Relaxed crystal structures

Cu6MnTaSe8 (F-43m), relaxed in r2SCAN:
{"group": "F-43m", "cell": {"a": 11.28}, "sites": [["Cu", "24f", 0.2487, 0, 0], ["Mn", "4a", 0, 0, 0], ["Ta", "4b", 0.5, 0.5, 0.5], ["Se", "16e", 0.1201, 0.1201, 0.1201], ["Se", "16e", 0.625, 0.625, 0.625]]}

Cu6MnTaTe8 (F-43m), relaxed in r2SCAN:
{"group": "F-43m", "cell": {"a": 11.857}, "sites": [["Cu", "24f", 0.2501, 0, 0], ["Mn", "4a", 0, 0, 0], ["Ta", "4b", 0.5, 0.5, 0.5], ["Te", "16e", 0.1273, 0.1273, 0.1273], ["Te", "16e", 0.629, 0.629, 0.629]]}

Cu6MnTaS8 (F-43m), relaxed in r2SCAN:
{"group": "F-43m", "cell": {"a": 10.899}, "sites": [["Cu", "24f", 0.2471, 0, 0], ["Mn", "4a", 0, 0, 0], ["Ta", "4b", 0.5, 0.5, 0.5], ["S", "16e", 0.1153, 0.1153, 0.1153], ["S", "16e", 0.6221, 0.6221, 0.6221]]}

Cu6MnNbSe8 (F-43m), relaxed in r2SCAN:
{"group": "F-43m", "cell": {"a": 11.275}, "sites": [["Cu", "24f", 0.2489, 0, 0], ["Mn", "4a", 0, 0, 0], ["Nb", "4b", 0.5, 0.5, 0.5], ["Se", "16e", 0.1201, 0.1201, 0.1201], ["Se", "16e", 0.6253, 0.6253, 0.6253]]}

Ag6MnTaSe8 (F-43m), relaxed in r2SCAN:
{"group": "F-43m", "cell": {"a": 12.423}, "sites": [["Ag", "24f", 0.2492, 0, 0], ["Mn", "4a", 0, 0, 0], ["Ta", "4b", 0.5, 0.5, 0.5], ["Se", "16e", 0.1104, 0.1104, 0.1104], ["Se", "16e", 0.6147, 0.6147, 0.6147]]}

Cu6MnTaSe8 (F-43m), relaxed in HSE06:
{"group": "F-43m", "cell": {"a": 11.445}, "sites": [["Cu", "24f", 0.2478, 0, 0], ["Mn", "4a", 0, 0, 0], ["Ta", "4b", 0.5, 0.5, 0.5], ["Se", "16e", 0.1194, 0.1194, 0.1194], ["Se", "16e", 0.6225, 0.6225, 0.6225]]}
